Relaxed point defects in SrLaPt (Pnma)

Each is one defect in a periodic cell, named by the atoms that it adds and removes. Nearby atoms may have rearranged, and its site needn't be the most stable one. Unless it was free, the lattice is the bulk crystal's, which may come from another functional.

One interstitial H atom (HLa4Pt4Sr4), relaxed in r2SCAN with the lattice free:
13
Lattice="0 -5.0913 0 -7.9383 -5.0913 -0.0643 -0.0664 0 -9.0576" pbc="T T T"
La -6.865 -8.926 -8.414
Pt -1.79 -3.835 -8.205
Sr -4.221 -6.381 -7.563
Sr -0.17 -1.289 -6.097
Pt -5.784 -3.835 -5.602
La -2.855 -3.835 -5.304
La -5.089 -6.381 -3.797
H -4.999 -3.835 -3.776
Pt -2.219 -6.381 -3.703
Sr -7.739 -8.926 -3.107
Sr -3.76 -3.835 -1.545
Pt -6.182 -6.381 -0.944
La -1.123 -1.289 -0.764
